Relaxed point defects in CdZnSn2Sb4 (I-4)

Each is one defect in a periodic cell, named by the atoms that it adds and removes. Nearby atoms may have rearranged, and its site needn't be the most stable one. Unless it was free, the lattice is the bulk crystal's, which may come from another functional.

Ga in place of one Sn atom (Cd16GaSb64Sn31Zn16, charge -1), relaxed in r2SCAN+rVV10:
128
Lattice="12.7891 12.7891 0 -12.7891 12.7891 0 0 12.7891 12.7902" pbc="T T T"
Cd -6.392 6.394 -0.001
Cd -0.002 6.396 -0.001
Cd -6.389 12.784 -0.001
Cd 6.399 12.795 0.001
Sn -9.603 15.966 0.012
Sn 9.588 15.974 0.011
Cd -6.387 19.187 0.002
Cd 0.014 19.185 0.005
Sn -3.184 22.377 0.015
Sn 3.196 22.367 0.014
Cd 0.006 25.58 0.027
Sb -1.507 11.116 1.629
Sb 4.884 11.11 1.636
Sb -7.908 17.515 1.639
Sb -1.513 17.512 1.638
Sb 4.883 17.501 1.638
Sb -1.5 4.714 1.651
Sb -4.892 8.07 1.665
Sb 1.508 8.066 1.66
Sb -7.92 11.135 1.655
Sb 7.914 14.441 1.683
Sb -11.286 14.462 1.697
Sb -4.89 14.464 1.661
Sb 1.502 14.458 1.657
Sb -4.884 20.852 1.668
Sb 1.489 20.865 1.687
Sb -1.505 23.902 1.669
Sn -3.196 6.388 3.194
Zn -6.403 9.61 3.192
Zn 0 9.603 3.189
Zn 6.404 9.608 3.196
Sn -3.193 12.786 3.189
Sn 3.204 12.788 3.189
Zn -6.396 16.002 3.194
Zn 0.003 16.002 3.189
Zn 6.404 15.995 3.192
Sn -9.595 19.178 3.203
Sn -3.18 19.192 3.204
Sn 3.204 19.183 3.193
Sn 3.161 25.548 3.249
Sn -3.153 25.598 3.243
Zn -0.04 28.756 3.239
Zn 0.045 22.436 3.252
Sb -1.52 8.086 4.736
Sb -4.86 11.098 4.737
Sb 1.538 11.095 4.735
Sb -7.926 14.49 4.731
Sb -1.521 14.486 4.733
Sb 4.876 14.483 4.736
Sb -11.254 17.478 4.739
Sb -4.856 17.499 4.733
Sb 1.534 17.495 4.741
Sb 7.939 17.481 4.746
Sb -7.913 20.878 4.732
Sb -1.519 20.895 4.742
Sb 4.867 20.884 4.742
Sb -4.844 23.881 4.736
Sb -1.438 27.18 4.83
Sb 1.45 23.979 4.854
Cd -3.194 9.591 6.396
Sn -0.001 12.776 6.395
Cd -3.195 15.992 6.395
Cd 3.205 15.992 6.396
Sn -6.397 19.171 6.397
Sn 0.003 19.187 6.398
Sn 6.394 19.169 6.392
Cd -9.583 22.381 6.396
Cd -3.164 22.417 6.43
Cd 3.171 22.406 6.365
Sn -6.38 25.563 6.391
Ga -0.003 25.578 6.388
Sn 6.381 25.568 6.39
Cd -3.153 28.748 6.363
Cd 3.169 28.736 6.424
Sn -0.004 31.947 6.398
Sb 1.6 27.013 7.939
Sb -4.71 14.312 8.035
Sb 1.688 14.315 8.04
Sb -11.104 20.707 8.036
Sb -4.701 20.715 8.029
Sb 1.691 20.721 8.042
Sb 8.081 20.706 8.041
Sb -1.597 24.136 7.954
Sb -4.691 27.102 8.033
Sb -1.694 11.26 8.069
Sb -8.098 17.647 8.054
Sb -1.691 17.66 8.063
Sb 4.704 17.657 8.07
Sb 4.694 24.047 8.063
Sb -8.083 24.054 8.064
Sb -1.695 30.432 8.07
Sn -0.019 22.421 9.545
Zn -3.156 25.549 9.538
Zn 3.166 25.628 9.539
Sn 0.034 28.731 9.547
Zn -3.198 12.806 9.596
Zn 3.2 12.803 9.597
Sn 0.002 15.986 9.601
Zn -9.596 19.188 9.591
Zn -3.195 19.205 9.591
Zn 3.196 19.204 9.592
Zn 9.598 19.193 9.593
Sn -6.386 22.376 9.598
Sn 6.399 22.385 9.593
Sn -6.382 28.765 9.589
Sn 6.392 28.773 9.594
Sn 0.007 35.166 9.604
Sb -1.659 14.29 11.146
Sb -4.716 17.679 11.13
Sb 1.679 17.681 11.136
Sb -8.063 20.688 11.135
Sb -1.644 20.704 11.116
Sb 4.738 20.691 11.136
Sb -11.113 24.08 11.144
Sb -4.709 24.092 11.115
Sb 1.68 24.08 11.104
Sb 8.075 24.074 11.14
Sb -8.055 27.087 11.14
Sb -1.663 27.08 11.107
Sb 4.727 27.066 11.12
Sb -4.719 30.468 11.133
Sb 1.659 30.455 11.118
Sb -1.662 33.477 11.144
Sn -3.2 22.368 12.773
Sn 3.188 22.379 12.774
Cd 0.005 25.579 12.766
Sn -3.187 28.754 12.777
Sn 3.197 28.76 12.772

One interstitial H atom (Cd6HSb24Sn12Zn6, charge +1), loosely relaxed in r2SCAN+rVV10:
49
Lattice="3.1973 -9.5919 -6.3951 3.1973 9.5919 -6.3951 9.5919 -3.1973 6.3951" pbc="T T T"
Zn 6.439 -3.224 -9.599
Sn 9.726 -0.089 -9.515
Zn 6.149 3.424 -9.343
Sb 4.897 -4.706 -8.048
Sb 7.934 -1.708 -8.041
Sb 4.849 1.623 -8.012
Sn 6.534 -6.349 -6.473
Cd 3.255 -3.183 -6.4
Cd 9.603 -3.211 -6.387
Sn 6.443 -0.007 -6.375
Sn 12.78 0.005 -6.379
Cd 3.202 3.195 -6.395
Sn 6.383 6.432 -6.367
Sb 4.958 -8.163 -4.953
Sb 8.12 -4.868 -4.689
Sb 14.483 -4.904 -4.708
Sb 4.727 -1.519 -4.729
Sb 11.108 -1.542 -4.733
Sb 8.137 1.517 -4.73
Sb 4.729 4.843 -4.743
H 4.391 -6.988 -3.848
Zn 9.651 -6.414 -3.201
Sn 6.417 -3.177 -3.196
Sn 12.787 -3.221 -3.211
Zn 3.225 0.016 -3.195
Zn 9.632 -0.007 -3.187
Sn 6.463 3.21 -3.223
Sb 11.098 -11.229 -1.679
Sb 4.81 1.502 -1.695
Sb 11.148 1.515 -1.656
Sb 8.098 -7.872 -1.642
Sb 11.14 -4.903 -1.641
Sb 4.754 -4.835 -1.6
Sb 1.683 -1.47 -1.644
Sb 8.101 -1.513 -1.648
Sb 8.091 4.899 -1.645
Cd 12.642 6.347 -0.058
Cd 6.41 -6.399 0.007
Sn 9.621 -3.201 0
Cd 6.439 -0.003 -0.003
Sn 9.608 3.192 -0.012
Sb 11.275 -8.016 1.63
Sb 7.925 -4.726 1.646
Sb 4.958 -1.7 1.649
Sb 11.304 -1.673 1.664
Sb 7.937 1.657 1.652
Sn 9.606 -6.364 3.202
Zn 6.438 -3.226 3.194
Sn 9.631 0.004 3.19

One interstitial H atom (Cd6HSb24Sn12Zn6, charge -1), loosely relaxed in r2SCAN+rVV10:
49
Lattice="3.1973 -9.5919 -6.3951 3.1973 9.5919 -6.3951 9.5919 -3.1973 6.3951" pbc="T T T"
Zn 6.383 -3.208 -9.6
Sn 9.565 -0.028 -9.615
Zn 6.372 3.159 -9.617
Sb 4.846 1.661 -8.069
Sb 4.85 -4.705 -8.046
Sb 7.899 -1.704 -8.042
Sn 6.397 -6.379 -6.401
Cd 9.529 -3.291 -6.399
Cd 3.193 -3.19 -6.383
Sn 6.327 -0.047 -6.386
Sn 6.365 6.32 -6.445
Sb 4.694 -7.943 -4.773
Sb 11.079 -1.58 -4.801
Sb 8.064 1.512 -4.788
Sb 14.455 -4.886 -4.75
Sb 7.994 -4.847 -4.674
Sb 4.752 -1.628 -4.677
Sb 4.682 4.833 -4.741
Zn 9.686 0.068 -3.314
Zn 9.555 -6.348 -3.21
Sn 12.759 -3.219 -3.208
Zn 3.296 -0.036 -3.2
Sn 6.41 3.183 -3.21
Sn 6.599 -3.017 -2.949
Sb 4.711 -4.858 -1.772
Sb 11.121 -11.277 -1.677
Sb 8.038 -7.915 -1.686
Sb 1.704 -1.482 -1.657
Sb 11.181 1.552 -1.695
Sb 8.074 4.881 -1.669
Sb 11.093 -4.893 -1.642
Sb 4.735 1.518 -1.642
Sb 8.469 -1.025 -1.253
H 9.522 -0.166 -0.169
Cd 6.31 -6.389 -0.091
Sn 9.567 -9.599 -0.031
Cd 12.763 -0.037 -0.006
Sn 9.577 3.164 -0.019
Cd 12.77 6.372 -0.018
Sn 9.648 -3.198 0.058
Cd 6.292 0.053 0.113
Sb 11.257 -8.078 1.646
Sb 7.872 -4.754 1.593
Sb 4.834 -1.739 1.647
Sb 11.347 -1.713 1.736
Sb 7.883 1.711 1.715
Sn 9.619 -6.33 3.169
Zn 6.422 -3.214 3.171
Sn 9.612 -0.002 3.171

One interstitial Al atom (AlCd16Sb64Sn32Zn16, charge +1), relaxed in r2SCAN+rVV10:
129
Lattice="12.7891 12.7891 0 -12.7891 12.7891 0 0 12.7891 12.7902" pbc="T T T"
Sb -1.532 4.729 1.633
Sb -7.926 11.123 1.635
Sb -1.532 11.119 1.63
Sb 4.863 11.123 1.629
Sb -7.926 17.521 1.627
Sb 4.881 17.499 1.615
Al -1.427 20.817 1.64
Sb -1.541 23.943 1.639
Sb -4.909 8.066 1.657
Sb 1.48 8.066 1.656
Sb 1.476 14.449 1.658
Sb -11.304 14.466 1.664
Sb -4.921 14.453 1.663
Sb 7.871 14.465 1.651
Sb -1.551 17.511 1.663
Sb 1.553 20.842 1.684
Sb -4.922 20.858 1.678
Zn -0.023 3.226 3.18
Sn 3.179 6.397 3.185
Zn -6.415 9.613 3.177
Zn -0.021 9.618 3.178
Zn 6.353 9.623 3.191
Sn -9.606 12.794 3.187
Sn -3.218 12.783 3.185
Sn 3.186 12.79 3.19
Sn 9.564 12.826 3.212
Zn -6.466 15.973 3.173
Zn -0.009 15.992 3.195
Zn 6.379 16.009 3.185
Sn 3.231 19.13 3.233
Sn 9.577 19.188 3.189
Sn -3.311 19.119 3.274
Zn 0.031 22.454 3.257
Sb -1.527 8.085 4.72
Sb -4.877 11.085 4.728
Sb 1.527 11.086 4.724
Sb -7.944 14.47 4.74
Sb -1.533 14.468 4.721
Sb 4.87 14.476 4.723
Sb -11.268 17.487 4.726
Sb 1.527 17.462 4.749
Sb 7.915 17.491 4.73
Sb -7.928 20.864 4.73
Sb 4.888 20.862 4.732
Sb -4.881 23.887 4.722
Sb -1.529 27.29 4.739
Sb -4.953 17.385 4.797
Sb -1.556 20.849 4.772
Sb 1.554 23.908 4.78
Cd -3.2 9.581 6.374
Cd 3.194 9.59 6.384
Sn -0.005 12.77 6.377
Sn 6.384 12.776 6.387
Cd -3.186 15.957 6.402
Cd 3.217 15.97 6.399
Cd 9.578 16.002 6.394
Sn 0.008 19.146 6.412
Sn -6.429 19.16 6.401
Sn 6.403 19.172 6.404
Sn 12.778 19.172 6.378
Cd 3.196 22.329 6.389
Cd -3.232 22.414 6.408
Sn -0.032 25.576 6.397
Sn 6.378 25.556 6.38
Cd 3.176 28.776 6.392
Sb -1.717 11.266 8.038
Sb -4.737 14.316 8.029
Sb 1.672 14.315 8.026
Sb -11.123 20.716 8.026
Sb -4.729 20.702 8.028
Sb 8.08 20.726 8.047
Sb -8.106 24.052 8.048
Sb 4.652 24.054 8.023
Sb -4.72 27.108 8.029
Sb 1.659 27.108 8.033
Sb -1.717 17.646 8.062
Sb -8.123 17.651 8.064
Sb 4.691 17.661 8.057
Sb 1.681 20.697 8.055
Sb -1.711 24.053 8.068
Sb -1.715 30.464 8.055
Sn -0.024 9.594 9.572
Zn -3.188 12.84 9.554
Zn 3.181 12.813 9.57
Sn 0 15.988 9.587
Sn 6.383 15.984 9.582
Zn -9.611 19.22 9.57
Zn -3.211 19.21 9.58
Zn 3.212 19.204 9.608
Zn 9.568 19.201 9.59
Sn -6.412 22.379 9.58
Sn -0.01 22.377 9.59
Sn 6.36 22.404 9.551
Zn -3.23 25.598 9.585
Zn 3.174 25.598 9.572
Sn -0.043 28.759 9.572
Sn 6.377 28.778 9.587
Sb 8.017 24.133 11.042
Sb -1.667 14.294 11.128
Sb -4.724 17.674 11.114
Sb 1.677 17.677 11.125
Sb -8.068 20.669 11.126
Sb -1.669 20.676 11.129
Sb 4.742 20.702 11.131
Sb -11.13 24.074 11.1
Sb -4.732 24.058 11.123
Sb 1.673 24.066 11.119
Sb -8.067 27.074 11.121
Sb -1.682 27.067 11.137
Sb 4.729 27.058 11.116
Sb 1.715 30.394 11.072
Sb -4.729 30.459 11.123
Sb -1.675 33.48 11.151
Sn -9.595 22.391 12.75
Sn 9.5 22.427 12.74
Cd 0.097 31.862 12.724
Cd 0.024 12.802 12.768
Sn 3.188 15.965 12.775
Cd -6.385 19.179 12.778
Cd 0.002 19.172 12.783
Cd 6.395 19.175 12.775
Sn -3.209 22.358 12.777
Sn 3.183 22.362 12.781
Cd -6.4 25.57 12.77
Cd -0.002 25.559 12.776
Cd 6.388 25.57 12.781
Sn -3.224 28.75 12.781
Sn 3.199 28.719 12.784
Sn 9.578 28.761 12.778

One interstitial Al atom (AlCd16Sb64Sn32Zn16, charge +2, atomic moments summing to 0.5 μB), relaxed in r2SCAN+rVV10:
129
Lattice="12.7891 12.7891 0 -12.7891 12.7891 0 0 12.7891 12.7902" pbc="T T T"
Cd 0.004 6.399 0.01
Sn -3.203 9.578 0.016
Sn 3.181 9.582 0.009
Cd -6.392 12.783 0.014
Cd 0.004 12.776 0.012
Sn -9.589 15.977 0.008
Sn 3.194 15.968 0.007
Cd 6.397 19.188 0.014
Sn 3.204 22.36 0.009
Sb -1.519 4.74 1.65
Sb 4.878 11.127 1.632
Sb 7.835 14.531 1.633
Sb -1.457 17.443 1.604
Sb 4.86 17.533 1.645
Sb -1.577 23.953 1.633
Sb -4.904 8.066 1.676
Sb 1.496 8.065 1.678
Sb -7.906 11.112 1.651
Sb -1.51 11.114 1.652
Sb -4.895 14.445 1.682
Sb 1.517 14.434 1.671
Sb -11.281 14.478 1.701
Sb -7.907 17.5 1.68
Sb -4.836 20.828 1.686
Sb 1.493 20.845 1.66
Zn 0.004 3.252 3.197
Sn -3.202 6.406 3.207
Sn 3.196 6.4 3.204
Zn -6.398 9.606 3.204
Zn -0.007 9.606 3.2
Zn 6.337 9.608 3.199
Sn -3.195 12.777 3.208
Sn 3.199 12.771 3.219
Sn 9.558 12.962 3.213
Zn 0.013 15.948 3.204
Zn -6.413 15.958 3.21
Zn 6.369 16.054 3.208
Sn -3.161 19.003 3.23
Sn 3.188 19.194 3.218
Zn 0.032 22.386 3.201
Sn 3.196 25.566 3.201
Al -3.186 22.374 3.289
Sb -1.52 8.09 4.742
Sb -4.864 11.087 4.746
Sb 1.527 11.085 4.749
Sb -1.516 14.463 4.746
Sb 4.865 14.499 4.727
Sb 1.546 17.456 4.73
Sb 7.92 17.505 4.747
Sb 4.873 20.879 4.744
Sb 1.513 23.89 4.747
Sb -7.932 14.459 4.753
Sb -4.895 17.415 4.795
Sb -11.246 17.497 4.751
Sb -1.476 20.774 4.77
Sb -7.911 20.859 4.756
Sb -4.919 23.985 4.751
Sb -1.492 27.341 4.779
Cd 3.195 9.588 6.39
Sn 0.004 12.773 6.409
Cd -3.166 15.948 6.421
Cd 3.204 15.983 6.43
Cd 9.565 16.012 6.412
Sn -6.403 19.153 6.414
Sn 6.381 19.17 6.407
Cd -3.198 22.379 6.425
Cd 3.187 22.371 6.383
Cd 9.593 22.378 6.395
Sn -0.006 25.577 6.402
Sn 6.387 25.553 6.399
Cd 3.197 28.771 6.4
Sn -0.007 31.96 6.395
Sn 6.304 12.868 6.513
Sn 0.099 19.07 6.516
Sb -4.724 14.312 8.044
Sb -11.094 20.699 8.032
Sb -4.721 20.709 8.04
Sb 8.076 20.711 8.034
Sb 4.664 24.052 8.046
Sb 1.687 27.104 8.044
Sb -1.701 11.258 8.061
Sb 1.685 14.311 8.056
Sb -8.106 17.645 8.075
Sb -1.707 17.624 8.11
Sb 4.692 17.659 8.082
Sb 1.728 20.721 8.093
Sb -8.124 24.023 8.103
Sb -1.695 24.051 8.058
Sb -4.705 27.137 8.087
Sb -1.694 30.44 8.066
Sn 0.013 9.592 9.566
Zn -3.201 12.805 9.57
Zn 3.183 12.812 9.623
Sn 0.008 15.963 9.633
Zn -9.6 19.194 9.596
Zn -3.191 19.217 9.598
Zn 3.223 19.192 9.64
Zn 9.581 19.193 9.568
Sn -6.391 22.38 9.619
Sn -0.005 22.377 9.611
Sn 6.374 22.384 9.557
Zn -3.207 25.576 9.597
Zn 3.189 25.591 9.592
Sn -6.405 28.801 9.637
Sn 0 28.77 9.596
Sn 6.392 28.775 9.602
Sb -4.73 17.703 11.119
Sb -8.063 20.673 11.139
Sb -11.117 24.047 11.144
Sb -4.718 24.072 11.148
Sb 1.675 24.077 11.132
Sb 8.029 24.096 11.083
Sb -1.65 27.052 11.123
Sb 4.722 27.079 11.134
Sb 1.679 30.456 11.133
Sb -1.629 33.443 11.089
Sb -1.702 14.282 11.155
Sb 1.676 17.678 11.151
Sb -1.666 20.688 11.151
Sb 4.751 20.712 11.159
Sb -8.056 27.079 11.155
Sb -4.684 30.472 11.153
Sn 9.583 22.365 12.654
Cd 0.068 12.861 12.756
Sn -3.206 16.014 12.782
Cd 6.348 19.118 12.763
Cd 6.386 25.582 12.786
Sn -3.195 28.716 12.784
Cd 0.014 31.965 12.787

One interstitial Mg atom (Cd16MgSb64Sn32Zn16, charge +2), relaxed in r2SCAN+rVV10:
129
Lattice="12.7891 12.7891 0 -12.7891 12.7891 0 0 12.7891 12.7902" pbc="T T T"
Sn 3.18 9.594 0.024
Cd 0.042 12.762 0.021
Cd 6.398 12.794 0.002
Sn 3.203 15.971 0
Cd 0.004 19.187 -0.001
Sb -1.52 4.725 1.638
Sb -7.903 11.102 1.635
Sb -1.529 11.127 1.63
Sb 4.884 11.126 1.643
Sb -4.88 14.439 1.623
Sb -1.537 17.509 1.64
Sb 4.891 17.51 1.638
Mg -4.965 17.588 1.61
Sb -1.531 23.894 1.64
Sb -4.898 8.058 1.662
Sb 1.473 8.064 1.658
Sb -11.311 14.452 1.67
Sb 1.507 14.459 1.664
Sb 7.89 14.46 1.665
Sb -8.005 17.501 1.657
Sb -4.871 20.807 1.692
Sb 1.512 20.846 1.658
Zn -0.02 3.218 3.187
Sn -3.201 6.393 3.195
Sn 3.152 6.442 3.248
Zn -6.397 9.593 3.188
Zn -0.019 9.619 3.189
Zn 6.379 9.6 3.187
Sn -9.587 12.785 3.166
Sn -3.181 12.784 3.228
Sn 3.198 12.791 3.21
Sn 9.591 12.793 3.19
Zn -6.483 15.918 3.23
Zn -0.003 15.993 3.19
Zn 6.392 15.999 3.192
Sn 3.212 19.183 3.19
Zn 0.047 22.43 3.158
Sn -3.072 19.28 3.316
Sb -1.527 8.09 4.725
Sb -4.866 11.083 4.73
Sb 1.52 11.095 4.73
Sb -1.51 14.483 4.738
Sb 4.88 14.481 4.734
Sb -11.281 17.484 4.747
Sb -4.85 17.517 4.726
Sb 1.536 17.489 4.718
Sb 7.928 17.484 4.732
Sb -7.928 20.903 4.748
Sb 4.877 20.875 4.735
Sb -4.859 23.88 4.719
Sb 1.555 23.897 4.736
Sb -1.522 27.269 4.73
Sb -7.946 14.447 4.781
Sb -1.414 20.973 4.817
Cd -3.192 9.586 6.393
Cd 3.174 9.609 6.404
Sn -0.006 12.769 6.399
Cd -9.6 16.017 6.405
Cd -3.189 15.958 6.394
Cd 3.195 15.977 6.38
Cd 9.593 15.986 6.382
Sn -6.432 19.189 6.403
Sn 0.035 19.151 6.42
Sn 6.395 19.166 6.384
Sn 12.765 19.183 6.4
Cd -3.226 22.396 6.41
Cd 3.209 22.377 6.388
Sn 6.412 25.545 6.407
Sn -6.399 25.558 6.386
Sn 0.003 25.57 6.38
Sb -4.713 14.317 8.046
Sb 1.676 14.323 8.027
Sb 4.696 17.649 8.045
Sb -1.718 17.663 8.047
Sb -11.109 20.707 8.036
Sb -4.711 20.7 8.036
Sb 1.705 20.714 8.044
Sb 8.082 20.7 8.034
Sb -1.678 24.042 8.049
Sb -4.707 27.106 8.025
Sb 1.704 27.09 8.023
Sb -1.712 11.261 8.059
Sb -8.098 17.654 8.075
Sb 4.693 24.046 8.059
Sb -8.094 24.05 8.057
Sb -1.715 30.439 8.064
Sn 0.006 9.605 9.577
Zn -3.196 12.806 9.593
Zn 3.174 12.797 9.565
Sn -0.021 15.982 9.575
Sn 6.375 15.969 9.579
Zn -9.597 19.212 9.594
Zn -3.204 19.195 9.593
Zn 3.187 19.169 9.568
Zn 9.593 19.213 9.601
Sn -6.395 22.385 9.585
Sn 0.006 22.371 9.594
Sn 6.423 22.401 9.573
Zn -3.213 25.57 9.551
Zn 3.209 25.593 9.594
Sn 0.045 28.803 9.551
Sn 6.398 28.778 9.603
Sb -1.561 27.002 11.033
Sb -1.666 14.292 11.135
Sb -4.716 17.679 11.133
Sb 1.656 17.679 11.114
Sb -8.048 20.687 11.127
Sb -1.667 20.684 11.128
Sb 4.678 20.747 11.075
Sb -11.117 24.078 11.127
Sb -4.708 24.07 11.123
Sb 1.688 24.064 11.121
Sb 8.073 24.077 11.14
Sb -8.07 27.062 11.11
Sb 4.734 27.08 11.134
Sb 1.685 30.472 11.14
Sb -1.643 33.475 11.123
Sb -4.719 30.447 11.158
Sn 3.148 15.93 12.739
Cd 6.242 19.253 12.712
Sn -3.096 28.651 12.686
Cd -6.391 19.181 12.787
Cd -0.012 19.173 12.783
Sn -9.595 22.365 12.769
Sn -3.206 22.36 12.785
Cd -6.424 25.548 12.753
Cd 12.777 25.564 12.782
Sn 9.586 28.761 12.788
Sn -3.192 35.139 12.765

One interstitial Mg atom (Cd16MgSb64Sn32Zn16, charge +1, atomic moments summing to 0.5 μB), relaxed in r2SCAN+rVV10:
129
Lattice="12.7891 12.7891 0 -12.7891 12.7891 0 0 12.7891 12.7902" pbc="T T T"
Cd 6.337 12.812 0.006
Cd -6.322 19.241 0.033
Sb -1.53 4.723 1.623
Sb -4.904 8.064 1.646
Sb -7.923 11.122 1.624
Sb -1.519 11.117 1.628
Sb 4.89 11.086 1.635
Sb -11.295 14.478 1.644
Sb -4.89 14.46 1.635
Sb -7.896 17.544 1.611
Sb 4.871 17.514 1.612
Mg -1.623 20.765 1.625
Sb 1.518 20.856 1.638
Sb -1.56 23.91 1.575
Sb 1.49 8.061 1.653
Sb 1.49 14.443 1.668
Sb 7.88 14.451 1.652
Sb -1.566 17.558 1.703
Sb -4.743 20.853 1.692
Zn -6.474 15.939 3.127
Zn -0.021 3.221 3.173
Sn -3.209 6.394 3.179
Sn 3.188 6.389 3.18
Zn -6.409 9.608 3.165
Zn -0.011 9.607 3.175
Sn -3.205 12.786 3.174
Sn 3.21 12.772 3.186
Sn 9.572 12.788 3.203
Zn 0.005 16.011 3.184
Zn 6.376 16.007 3.175
Sn 3.201 19.161 3.198
Zn -6.368 22.356 3.166
Zn 0.012 22.431 3.212
Sn 3.163 25.566 3.169
Sn -3.401 18.975 3.449
Sb -1.528 8.083 4.712
Sb -4.871 11.09 4.71
Sb 1.542 11.073 4.718
Sb -7.955 14.456 4.708
Sb -1.512 14.463 4.708
Sb 4.876 14.474 4.722
Sb -11.267 17.483 4.722
Sb 1.541 17.469 4.737
Sb 7.911 17.489 4.718
Sb -7.899 20.85 4.71
Sb -1.553 20.827 4.735
Sb 4.874 20.871 4.713
Sb -4.881 23.874 4.727
Sb 1.507 23.887 4.734
Sb -1.534 27.277 4.72
Sb -5.052 17.206 4.925
Sn -0.012 6.382 6.37
Cd -3.208 9.581 6.361
Sn -6.413 12.77 6.353
Sn 0.013 12.763 6.364
Sn 6.392 12.78 6.389
Cd -9.594 15.986 6.374
Cd 3.224 15.978 6.395
Cd 9.58 16 6.38
Sn -6.441 19.137 6.416
Sn 0.034 19.166 6.393
Sn 6.393 19.174 6.384
Cd 3.166 22.341 6.353
Cd -9.568 22.367 6.37
Cd -3.21 22.399 6.387
Sn -0.038 25.567 6.384
Cd -3.114 15.921 6.452
Sb -1.703 11.253 8.021
Sb -4.751 14.316 8.018
Sb 1.677 14.318 8.018
Sb -11.121 20.72 8.016
Sb -4.712 20.69 8.012
Sb 8.071 20.729 8.031
Sb -8.096 24.044 8.045
Sb 4.627 24.068 7.983
Sb -4.708 27.112 8.029
Sb 1.667 27.105 8.01
Sb -1.725 30.474 8.047
Sb -8.141 17.647 8.08
Sb -1.685 17.672 8.062
Sb 4.695 17.666 8.057
Sb 1.699 20.707 8.057
Sb -1.714 24.048 8.065
Zn -3.166 12.854 9.502
Sn 6.322 22.406 9.507
Sn -0.044 28.76 9.545
Sn -0.011 9.598 9.58
Zn 3.198 12.817 9.557
Sn 0.01 15.99 9.588
Sn 6.394 15.993 9.58
Zn -9.618 19.227 9.572
Zn -3.209 19.202 9.584
Zn 3.223 19.208 9.615
Zn 9.575 19.218 9.599
Sn -6.388 22.376 9.568
Sn -0.004 22.381 9.587
Zn -3.216 25.602 9.589
Zn 3.171 25.601 9.567
Sn 6.374 28.778 9.587
Sb 7.922 24.253 10.921
Sb -1.67 14.291 11.116
Sb -4.726 17.672 11.114
Sb 1.684 17.683 11.123
Sb -8.063 20.681 11.111
Sb -1.666 20.681 11.123
Sb 4.767 20.7 11.148
Sb -11.119 24.088 11.092
Sb -4.724 24.063 11.119
Sb 1.676 24.072 11.118
Sb -8.058 27.079 11.113
Sb -1.672 27.083 11.137
Sb 4.694 27.09 11.117
Sb 1.681 30.418 11.062
Sb -4.73 30.481 11.123
Sb -1.719 33.546 11.185
Sn 9.384 22.57 12.631
Sn -9.591 22.395 12.735
Cd 0.061 31.89 12.704
Cd 0.024 12.802 12.762
Sn 3.209 15.983 12.767
Cd -6.392 19.186 12.77
Cd -0.001 19.177 12.779
Sn -3.201 22.364 12.773
Sn 3.186 22.362 12.775
Cd -6.394 25.578 12.769
Cd 0.003 25.571 12.779
Sn -3.198 28.793 12.774
Sn 3.168 28.754 12.785
Sn 9.575 28.755 12.772

One interstitial P atom (Cd6PSb24Sn12Zn6, charge -3), loosely relaxed in r2SCAN+rVV10:
49
Lattice="3.1973 -9.5919 -6.3951 3.1973 9.5919 -6.3951 9.5919 -3.1973 6.3951" pbc="T T T"
Cd 6.343 -0.041 -12.656
Zn 5.687 -3.079 -9.676
Sn 9.626 -0.063 -9.602
Sb 7.773 -1.893 -8.338
Sb 4.719 -4.785 -7.963
Sb 4.974 2.159 -7.609
Cd 9.567 -3.359 -6.704
Sn 6.307 -0.101 -6.6
Sn 6.435 -6.392 -6.407
Sn 12.733 -0.038 -6.401
Cd 9.644 3.082 -6.424
P 3.045 5.699 -5.4
Sb 8.104 1.255 -4.963
Sb 11.026 -1.72 -4.918
Sb 8.146 -4.838 -4.775
Sb 4.744 -7.927 -4.717
Sb 4.673 -1.536 -4.746
Sb 14.073 -4.349 -4.503
Sb 5.199 5.457 -4.168
Zn 9.487 -0.278 -3.475
Sn 6.457 2.989 -3.478
Zn 9.746 -6.357 -3.282
Zn 3.219 -6.386 -3.174
Sn 6.412 -3.188 -3.233
Zn 3.112 -0.147 -3.092
Sn 12.719 2.998 -3.145
Zn 9.458 6.307 -3.142
Sn 12.758 -2.647 -2.834
Sb 10.968 1.16 -1.945
Sb 8.164 -7.887 -1.749
Sb 4.804 -4.899 -1.664
Sb 11.129 -4.741 -1.682
Sb 4.703 1.491 -1.73
Sb 8.08 4.559 -1.718
Sb 11.059 -11.368 -1.618
Sb 1.564 -1.636 -1.554
Sb 8.052 -1.517 -1.639
Sn 10.086 3.24 -0.117
Cd 12.676 -6.353 0.012
Sn 9.475 -3.292 0.047
Sn 3.416 -3.102 -0.002
Cd 6.547 0.253 -0.029
Cd 12.456 0.119 0.241
Sb 11.269 -8.116 1.644
Sb 5.112 -1.517 1.626
Sb 8.178 1.841 1.563
Sb 7.835 -4.843 1.745
Sb 11.179 -1.81 1.751
Sn 9.49 -0.061 3.209

One interstitial P atom (Cd6PSb24Sn12Zn6, charge -1), loosely relaxed in r2SCAN+rVV10:
49
Lattice="3.1973 -9.5919 -6.3951 3.1973 9.5919 -6.3951 9.5919 -3.1973 6.3951" pbc="T T T"
Cd 6.626 -0.089 -12.622
Sn 9.644 -0.109 -9.594
Zn 6.408 -3.314 -9.538
Sb 4.778 -4.806 -8.079
Sb 4.868 1.723 -8.054
Sb 7.898 -1.716 -8.024
Sb 13.878 -2.155 -7.256
Cd 9.532 2.953 -6.561
Sn 6.412 -6.45 -6.481
Sn 6.239 6.349 -6.521
Cd 9.684 -3.085 -6.357
Sn 6.387 0.025 -6.399
Sn 12.633 0.026 -6.062
Sb 8.14 -4.917 -4.843
Sb 4.713 -1.618 -4.825
Sb 4.824 -7.901 -4.676
Sb 7.991 1.575 -4.69
Sb 4.681 4.808 -4.75
Sb 14.559 -4.886 -4.616
Sb 10.918 -1.46 -4.449
Zn 9.639 -6.479 -3.316
Sn 6.422 -3.266 -3.278
Zn 3.24 -0.057 -3.312
Zn 3.23 -6.411 -3.2
Sn 12.811 -3.167 -3.201
Sn 12.731 3.213 -3.199
Zn 9.379 0.093 -3.032
Sn 6.554 3.448 -3.042
Sb 4.714 1.571 -1.855
Sb 11.125 -4.926 -1.77
Sb 1.63 -1.461 -1.767
Sb 8.176 -8.034 -1.705
Sb 4.732 -4.904 -1.673
Sb 8.48 5.51 -1.705
Sb 7.916 -1.542 -1.601
Sb 11.008 1.624 -1.627
Cd 12.717 -6.444 -0.063
Sn 9.597 -3.25 -0.139
Cd 6.261 0.139 -0.068
Cd 12.734 0.059 -0.083
Sn 9.623 3.511 -0.076
Sb 7.949 -4.936 1.381
Sb 4.763 -1.689 1.419
Sb 7.987 1.784 1.409
Sb 11.341 -1.772 1.493
Sb 11.292 -8.03 1.747
Zn 6.737 -3.024 2.562
Sn 9.652 -0.01 2.89
P 7.385 -0.926 3.365
